Relaxed point defects in La3Ga5O12 (Ia-3d)

Each is one defect in a periodic cell, named by the atoms that it adds and removes. Nearby atoms may have rearranged, and its site needn't be the most stable one. Unless it was free, the lattice is the bulk crystal's, which may come from another functional.

Pt in place of one Ga atom (Ga19La12O48Pt, charge +1), loosely relaxed in r2SCAN:
80
Lattice="6.3306 6.3306 -6.3306 6.3306 6.3306 6.3306 6.3306 -6.3306 -6.3306" pbc="T T T"
O 12.262 0.654 -10.767
Ga 11.058 -0.028 -9.474
O 13.956 2.528 -9.101
O 9.894 1.29 -8.865
Ga 12.658 3.157 -7.91
O 8.849 3.553 -7.635
O 8.198 -0.389 -6.972
O 6.983 -4.436 -6.735
O 12.023 1.867 -6.721
O 13.295 4.458 -6.729
Ga 9.52 4.726 -6.361
Ga 9.49 -1.576 -6.339
La 9.493 1.58 -6.336
La 15.786 4.733 -6.342
Pt 6.33 6.329 -6.33
O 6.962 1.873 -5.94
O 10.79 -0.394 -5.7
O 8.225 5.929 -5.68
O 14.536 6.723 -5.701
O 8.86 -2.767 -5.041
O 15.19 2.764 -5.038
O 10.129 3.562 -5.041
La 12.66 3.168 -4.755
La 6.339 -3.12 -4.733
Ga 6.361 3.142 -4.726
O 6.728 -0.632 -4.46
O 13.054 0.634 -4.457
O 12.274 5.691 -4.467
O 9.097 1.295 -3.807
O 16.216 5.027 -3.814
O 9.895 7.624 -3.807
O 5.042 2.533 -3.562
O 7.635 3.812 -3.553
O 13.957 8.857 -3.569
Ga 3.166 -3.166 -3.166
La 4.75 0.001 -3.167
Ga 7.91 0.005 -3.16
La 11.063 -0.009 -3.208
Ga 3.168 3.165 -3.167
Ga 9.498 3.166 -3.167
Ga 11.086 6.326 -3.177
La 14.238 6.328 -3.168
La 7.935 6.339 -3.123
O 5.037 -2.527 -2.766
O 11.36 2.518 -2.781
O 13.954 3.797 -2.771
O 9.1 -1.293 -2.53
O 2.778 1.303 -2.519
O 9.899 5.037 -2.527
O 6.721 0.639 -1.869
O 5.941 5.699 -1.876
O 12.266 6.963 -1.874
La 6.338 3.167 -1.578
Ga 12.635 3.189 -1.608
La 12.654 9.451 -1.601
O 8.865 2.769 -1.292
O 3.807 3.567 -1.296
O 10.135 9.099 -1.296
O 10.769 0.403 -0.653
O 4.458 -0.392 -0.634
O 8.204 6.727 -0.634
O 12.032 4.457 -0.394
Ga 6.332 0 -0.002
La 3.211 1.597 0.007
Ga 9.474 1.606 0.027
La 9.498 4.753 0.001
Ga 6.332 6.332 -0.001
Ga 12.662 6.33 -0.002
Ga 9.507 7.908 0.002
O 5.7 1.873 0.393
O 6.971 4.467 0.387
O 12.011 10.766 0.401
O 10.796 6.719 0.639
O 10.145 2.778 1.303
Ga 6.338 3.174 1.574
O 9.099 5.039 2.531
O 5.04 3.803 2.765
Ga 7.937 6.358 3.141
Ga 3.168 3.165 3.162
O 6.734 5.679 4.436

Pt in place of one Ga atom (Ga19La12O48Pt, charge +3, atomic moments summing to 1.8 μB), loosely relaxed in r2SCAN:
80
Lattice="6.3306 6.3306 -6.3306 6.3306 6.3306 6.3306 6.3306 -6.3306 -6.3306" pbc="T T T"
O 12.253 0.623 -10.826
Ga 11.035 -0.037 -9.471
O 13.951 2.525 -9.103
O 9.895 1.298 -8.876
Ga 12.648 3.153 -7.913
O 8.823 3.575 -7.645
O 8.191 -0.378 -6.977
O 6.948 -4.462 -6.733
O 12.022 1.866 -6.717
O 13.288 4.457 -6.732
La 9.488 1.587 -6.352
Ga 9.531 4.721 -6.376
La 15.75 4.71 -6.351
Ga 9.478 -1.568 -6.344
Ga 12.658 0.005 -6.339
O 6.952 1.883 -5.953
O 10.783 -0.386 -5.709
O 8.17 5.933 -5.719
O 14.546 6.716 -5.724
O 8.851 -2.76 -5.045
O 15.184 2.762 -5.046
O 10.119 3.573 -5.046
La 12.653 3.172 -4.755
La 6.355 -3.063 -4.711
Ga 6.365 3.131 -4.727
O 6.727 -0.619 -4.463
O 13.043 0.626 -4.451
O 12.275 5.695 -4.48
O 9.093 1.299 -3.814
O 16.216 5.023 -3.836
O 9.889 7.628 -3.823
O 5.039 2.543 -3.574
O 7.637 3.837 -3.577
O 13.955 8.857 -3.583
La 11.034 -0.022 -3.261
Ga 9.493 -3.159 -3.173
La 4.745 0.01 -3.172
Ga 7.903 0.014 -3.155
Ga 9.494 3.172 -3.175
Ga 15.827 3.168 -3.172
Ga 11.084 6.33 -3.192
La 14.236 6.325 -3.177
La 7.954 6.362 -3.083
O 5.028 -2.519 -2.765
O 11.351 2.504 -2.77
O 13.953 3.793 -2.77
O 9.096 -1.285 -2.522
O 2.772 1.314 -2.508
O 9.895 5.043 -2.533
O 6.71 0.644 -1.868
O 5.941 5.717 -1.897
O 12.26 6.959 -1.882
La 6.34 3.172 -1.589
Ga 12.624 3.206 -1.619
La 12.631 9.402 -1.636
O 8.87 2.769 -1.304
O 3.808 3.576 -1.299
O 10.136 9.101 -1.301
O 4.442 -0.377 -0.624
O 10.817 0.407 -0.629
O 8.203 6.728 -0.637
O 12.034 4.454 -0.393
Ga 6.33 0.003 -0.008
Pt 12.659 0.003 -0.01
La 3.239 1.63 0.008
Ga 9.455 1.62 0.024
La 9.495 4.755 0.003
Ga 12.658 6.334 -0.008
Ga 9.512 7.906 -0.004
O 5.701 1.88 0.383
O 6.963 4.475 0.371
O 12.04 10.8 0.387
O 10.797 6.715 0.632
O 10.162 2.764 1.296
Ga 6.335 3.187 1.566
O 9.088 5.04 2.529
O 5.035 3.817 2.757
Ga 7.95 6.379 3.121
Ga 9.491 3.169 3.156
O 6.734 5.716 4.477

Pt in place of one Ga atom (Ga19La12O48Pt, charge -1), loosely relaxed in r2SCAN:
80
Lattice="6.3306 6.3306 -6.3306 6.3306 6.3306 6.3306 6.3306 -6.3306 -6.3306" pbc="T T T"
O 12.292 0.609 -10.788
Ga 11.108 0.007 -9.483
Ga 9.524 3.158 -9.442
O 13.902 2.552 -9.07
O 9.923 1.308 -8.819
Ga 12.622 3.169 -7.901
O 8.929 3.558 -7.498
O 8.208 -0.327 -6.988
O 13.37 4.437 -6.796
O 6.961 -4.47 -6.738
O 11.95 1.924 -6.668
Ga 9.491 -1.535 -6.376
Ga 12.652 0.032 -6.335
La 9.454 1.593 -6.298
Ga 9.551 4.832 -6.29
La 15.837 4.753 -6.319
Ga 6.36 6.315 -6.328
O 6.906 1.826 -6
O 10.785 -0.354 -5.711
O 8.206 5.959 -5.721
O 14.618 6.727 -5.722
O 8.784 -2.629 -5.086
O 15.225 2.779 -5.03
Ga 6.316 3.126 -4.775
La 6.352 -3.202 -4.741
La 12.766 3.158 -4.73
O 10.293 4.01 -4.727
O 12.646 5.632 -4.665
O 6.7 -0.621 -4.487
O 13.073 0.628 -4.442
O 9.637 7.809 -3.973
O 9.107 1.308 -3.842
O 16.237 5.045 -3.781
O 5.034 2.524 -3.559
O 7.628 3.72 -3.612
O 13.967 8.884 -3.516
Pt 11.17 5.475 -3.357
Ga 9.443 -3.14 -3.212
La 4.752 0.016 -3.157
Ga 7.915 -0.021 -3.22
La 11.102 -0.017 -3.17
La 8.051 6.383 -3.169
Ga 3.182 3.173 -3.146
La 14.225 6.36 -3.149
Ga 9.437 3.078 -3.013
O 5.02 -2.506 -2.763
O 11.34 2.437 -2.743
O 13.987 3.771 -2.727
O 9.115 -1.278 -2.558
O 2.78 1.295 -2.535
O 9.635 4.87 -2.222
O 12.156 6.76 -1.971
O 6.757 0.646 -1.922
O 5.969 5.727 -1.857
La 6.338 3.215 -1.598
Ga 12.631 3.162 -1.588
La 12.583 9.432 -1.606
O 3.84 3.594 -1.295
O 10.124 9.108 -1.314
O 8.794 2.669 -1.215
O 4.513 -0.361 -0.649
O 10.84 0.372 -0.641
O 8.165 6.773 -0.598
O 12 4.408 -0.352
Ga 6.429 0.02 -0.094
Ga 12.593 6.274 -0.071
Ga 9.577 1.562 0.034
Ga 9.498 7.919 -0.019
La 3.196 1.634 0.057
La 9.424 4.733 0.105
O 5.761 1.878 0.361
O 6.948 4.477 0.421
O 12.032 10.756 0.371
O 10.759 6.715 0.643
O 10.154 2.752 1.341
Ga 6.339 3.146 1.585
O 9.096 5.018 2.608
O 5.03 3.799 2.742
Ga 7.915 6.331 3.206
O 6.725 5.638 4.458

Pt in place of one Ga atom (Ga19La12O48Pt, atomic moments summing to 0.9 μB), loosely relaxed in r2SCAN:
80
Lattice="6.3306 6.3306 -6.3306 6.3306 6.3306 6.3306 6.3306 -6.3306 -6.3306" pbc="T T T"
O 12.229 0.797 -10.54
Ga 11.039 0.005 -9.385
O 13.982 2.56 -9.086
O 9.831 1.299 -8.805
Ga 12.666 3.168 -7.917
O 8.865 3.56 -7.631
O 8.195 -0.402 -6.967
O 7.002 -4.411 -6.748
O 12.017 1.87 -6.747
O 13.302 4.463 -6.726
Ga 9.528 4.727 -6.352
Ga 9.486 -1.588 -6.326
La 9.486 1.581 -6.322
La 15.821 4.75 -6.328
O 6.97 1.868 -5.94
O 10.782 -0.399 -5.69
O 8.249 5.914 -5.657
O 14.528 6.722 -5.691
O 8.849 -2.779 -5.041
O 15.204 2.78 -5.043
O 10.142 3.557 -5.039
La 12.663 3.166 -4.764
La 6.323 -3.161 -4.734
Ga 6.35 3.135 -4.726
O 6.739 -0.626 -4.456
O 13.071 0.681 -4.516
O 12.258 5.695 -4.468
O 9.107 1.302 -3.802
O 16.226 5.043 -3.778
O 9.873 7.616 -3.808
O 7.627 3.803 -3.551
O 13.957 8.857 -3.57
O 5.042 2.522 -3.549
Ga 3.166 -3.166 -3.166
La 4.759 -0.002 -3.171
Ga 7.932 0.004 -3.159
La 11.107 -0.019 -3.192
Ga 3.167 3.165 -3.167
Ga 9.497 3.166 -3.166
Ga 11.064 6.326 -3.177
La 14.231 6.33 -3.166
La 7.89 6.349 -3.141
O 5.036 -2.527 -2.765
O 11.368 2.528 -2.783
O 13.954 3.808 -2.785
O 2.769 1.286 -2.555
O 9.122 -1.285 -2.527
O 9.889 5.03 -2.532
O 6.736 0.634 -1.868
O 12.256 6.958 -1.879
O 5.924 5.651 -1.817
La 6.333 3.167 -1.569
Ga 12.645 3.196 -1.609
La 12.667 9.494 -1.603
O 8.852 2.774 -1.293
O 3.792 3.552 -1.291
O 10.145 9.111 -1.294
O 10.746 0.418 -0.676
O 4.465 -0.391 -0.643
O 8.212 6.732 -0.644
O 12.024 4.463 -0.396
Pt 0.001 0 -0.001
Ga 6.332 0 -0.003
La 3.174 1.582 -0.005
Ga 9.465 1.604 0.019
La 9.509 4.752 -0.011
Ga 6.332 6.332 -0.001
Ga 12.662 6.331 -0.003
Ga 9.51 7.92 -0.009
O 5.694 1.868 0.39
O 6.978 4.463 0.413
O 11.993 10.743 0.414
O 10.8 6.734 0.633
O 10.128 2.77 1.299
Ga 6.331 3.162 1.581
O 9.162 5.029 2.472
O 5.012 3.771 2.749
Ga 7.956 6.325 3.052
Ga 3.167 3.165 3.163
O 6.766 5.535 4.208

Pt in place of one Ga atom (Ga19La12O48Pt, charge +2, atomic moments summing to 0.9 μB), loosely relaxed in r2SCAN:
80
Lattice="6.3306 6.3306 -6.3306 6.3306 6.3306 6.3306 6.3306 -6.3306 -6.3306" pbc="T T T"
O 12.26 0.616 -10.816
Ga 11.046 -0.041 -9.471
O 13.953 2.52 -9.103
O 9.901 1.291 -8.872
Ga 12.655 3.15 -7.907
O 8.831 3.569 -7.64
O 8.195 -0.382 -6.975
O 6.969 -4.448 -6.728
O 12.023 1.861 -6.716
O 13.291 4.456 -6.729
Ga 9.525 4.719 -6.361
Ga 9.484 -1.569 -6.342
Ga 6.332 -0.001 -6.332
La 9.492 1.581 -6.344
La 15.765 4.706 -6.348
O 6.96 1.874 -5.942
O 10.789 -0.391 -5.699
O 8.192 5.933 -5.701
O 14.549 6.716 -5.713
O 8.86 -2.758 -5.038
O 15.185 2.755 -5.037
O 10.125 3.565 -5.04
La 12.658 3.167 -4.756
La 6.359 -3.086 -4.727
Ga 6.368 3.134 -4.725
O 6.729 -0.63 -4.458
O 12.28 5.69 -4.471
O 13.049 0.622 -4.443
O 9.094 1.293 -3.808
O 16.216 5.022 -3.827
O 9.897 7.624 -3.812
O 5.043 2.539 -3.568
O 7.638 3.827 -3.562
O 13.956 8.856 -3.57
Ga 3.166 -3.165 -3.166
La 4.753 0.006 -3.167
Ga 7.905 0.006 -3.151
La 11.04 -0.02 -3.238
Ga 3.168 3.165 -3.167
Ga 9.497 3.166 -3.167
Ga 11.09 6.325 -3.184
La 14.238 6.322 -3.169
La 7.957 6.35 -3.096
O 5.037 -2.526 -2.764
O 11.357 2.504 -2.772
O 13.953 3.792 -2.766
O 9.098 -1.292 -2.523
O 2.779 1.308 -2.506
O 9.902 5.039 -2.526
O 6.715 0.641 -1.864
O 5.946 5.711 -1.89
O 12.265 6.96 -1.875
La 6.34 3.167 -1.577
Ga 12.628 3.196 -1.609
La 12.632 9.414 -1.607
O 8.87 2.767 -1.294
O 3.812 3.576 -1.298
O 10.134 9.09 -1.297
O 4.445 -0.385 -0.622
O 10.803 0.399 -0.632
O 8.205 6.724 -0.635
O 12.034 4.455 -0.391
Pt 0.001 0.001 -0.002
Ga 6.332 0 -0.002
La 3.231 1.625 0.014
Ga 9.469 1.612 0.027
La 9.501 4.753 0.009
Ga 6.332 6.332 -0.001
Ga 9.512 7.9 0.007
O 5.704 1.875 0.394
O 6.971 4.472 0.382
O 12.026 10.779 0.394
O 10.8 6.713 0.642
O 10.161 2.763 1.306
Ga 6.34 3.181 1.572
O 9.092 5.038 2.539
O 5.042 3.811 2.767
Ga 7.949 6.372 3.138
Ga 3.167 3.166 3.163
O 6.735 5.715 4.483

Pt in place of one Ga atom (Ga19La12O48Pt, charge -3), loosely relaxed in r2SCAN:
80
Lattice="6.3306 6.3306 -6.3306 6.3306 6.3306 6.3306 6.3306 -6.3306 -6.3306" pbc="T T T"
O 12.284 0.593 -10.802
Ga 11.094 -0.019 -9.494
O 13.936 2.518 -9.125
O 9.891 1.281 -8.901
Ga 12.648 3.12 -7.953
O 8.863 3.541 -7.647
O 8.28 -0.417 -6.912
O 13.367 4.418 -6.888
O 6.96 -4.488 -6.746
O 12.013 1.856 -6.746
La 9.487 1.569 -6.378
Ga 12.69 6.276 -6.366
Ga 9.562 -1.585 -6.341
Ga 9.501 4.72 -6.346
La 15.785 4.77 -6.283
Ga 6.341 6.286 -6.332
Ga 6.421 -0.018 -6.226
O 7.03 1.889 -5.824
O 10.832 -0.379 -5.703
O 8.196 5.891 -5.735
O 14.567 6.765 -5.728
O 8.794 -2.683 -5.087
O 15.204 2.746 -5.035
O 10.111 3.536 -5.047
La 6.35 -3.228 -4.754
La 12.652 3.188 -4.785
Ga 6.296 3.171 -4.737
O 12.576 5.439 -4.684
O 13.066 0.604 -4.463
O 6.728 -0.658 -4.418
O 9.62 7.806 -4.074
O 9.11 1.292 -3.812
O 16.227 5.017 -3.783
O 7.579 3.78 -3.573
O 13.972 8.894 -3.576
O 5.017 2.508 -3.546
Ga 9.456 -3.101 -3.213
La 4.736 -0.016 -3.169
Ga 7.919 0.025 -3.155
La 11.095 0.011 -3.167
Ga 9.465 3.144 -3.155
La 8.072 6.285 -3.164
La 14.109 6.295 -3.212
Pt 11.137 7.155 -2.906
O 5.022 -2.552 -2.802
O 11.368 2.516 -2.768
O 13.972 3.753 -2.749
O 2.764 1.268 -2.557
O 9.106 -1.253 -2.549
O 9.664 4.85 -2.377
O 6.709 0.632 -1.886
O 5.966 5.696 -1.873
La 6.366 3.172 -1.578
Ga 12.654 3.161 -1.589
O 12.642 7.029 -1.616
La 12.598 9.419 -1.594
O 8.813 2.656 -1.286
O 3.84 3.55 -1.304
O 10.015 9.244 -1.259
O 4.457 -0.432 -0.673
O 10.823 0.379 -0.644
O 8.204 6.727 -0.604
O 12.067 4.444 -0.369
La 9.544 4.742 -0.086
La 3.156 1.574 -0.046
Ga 9.538 1.573 0
Ga 6.353 6.304 0.003
Ga 9.525 7.915 -0.044
O 5.691 1.833 0.343
O 6.949 4.411 0.41
O 11.993 10.768 0.386
O 10.819 6.745 0.652
O 10.171 2.773 1.269
Ga 6.265 3.079 1.609
O 9.12 5.027 2.523
O 4.992 3.912 2.711
Ga 9.488 3.146 3.137
Ga 7.913 6.292 3.149
Ga 9.494 9.484 3.153
O 6.733 5.674 4.45

Pt in place of one Ga atom (Ga19La12O48Pt, charge -2, atomic moments summing to 0.9 μB), loosely relaxed in r2SCAN:
80
Lattice="6.3306 6.3306 -6.3306 6.3306 6.3306 6.3306 6.3306 -6.3306 -6.3306" pbc="T T T"
O 12.296 0.609 -10.796
Ga 11.109 0 -9.493
Ga 9.503 3.157 -9.473
O 13.905 2.547 -9.084
O 9.92 1.3 -8.852
Ga 12.628 3.16 -7.915
O 8.869 3.548 -7.604
O 8.23 -0.371 -6.965
O 13.356 4.439 -6.812
O 6.95 -4.45 -6.746
O 11.998 1.895 -6.697
Ga 9.514 -1.553 -6.356
Ga 12.671 0.028 -6.332
La 9.489 1.589 -6.316
La 15.821 4.744 -6.301
Ga 9.514 4.756 -6.325
O 6.982 1.868 -5.896
O 10.812 -0.376 -5.699
O 8.205 5.927 -5.73
O 14.613 6.731 -5.739
O 8.797 -2.648 -5.071
O 15.201 2.775 -5.022
O 10.118 3.578 -4.994
La 6.357 -3.2 -4.751
Ga 6.307 3.16 -4.75
La 12.676 3.208 -4.733
O 12.636 5.618 -4.67
O 6.708 -0.635 -4.461
O 13.069 0.637 -4.447
O 9.646 7.803 -3.973
O 9.101 1.263 -3.812
O 16.239 5.035 -3.775
O 7.603 3.758 -3.579
O 13.962 8.87 -3.559
O 5.024 2.525 -3.549
Ga 9.451 -3.149 -3.2
La 4.744 0.002 -3.159
Ga 7.916 -0.031 -3.189
La 11.1 -0.021 -3.172
Pt 11.216 5.613 -3.246
La 8.057 6.369 -3.173
Ga 9.439 3.082 -3.1
Ga 3.168 3.165 -3.143
La 14.202 6.339 -3.146
O 5.016 -2.517 -2.774
O 11.331 2.446 -2.743
O 13.985 3.758 -2.74
O 9.114 -1.296 -2.536
O 2.785 1.284 -2.529
O 9.612 4.847 -2.267
O 6.737 0.64 -1.911
O 5.969 5.722 -1.861
O 12.352 7.009 -1.784
La 6.344 3.211 -1.594
Ga 12.612 3.209 -1.598
La 12.604 9.419 -1.583
O 3.838 3.57 -1.284
O 10.109 9.104 -1.301
O 8.797 2.67 -1.247
O 4.49 -0.407 -0.639
O 10.832 0.367 -0.644
O 8.192 6.756 -0.602
O 12.017 4.453 -0.341
Ga 6.417 0.01 -0.086
Ga 0.024 -0.009 -0.01
Ga 9.564 1.567 0.009
Ga 12.659 6.33 -0.003
Ga 9.502 7.92 0.006
La 3.197 1.6 0.061
La 9.468 4.741 0.059
O 5.74 1.869 0.362
O 6.959 4.469 0.413
O 12.015 10.766 0.378
O 10.777 6.732 0.67
O 10.159 2.758 1.313
Ga 6.329 3.146 1.58
O 9.093 5.029 2.569
O 5.032 3.796 2.751
Ga 7.913 6.337 3.19
O 6.727 5.67 4.455
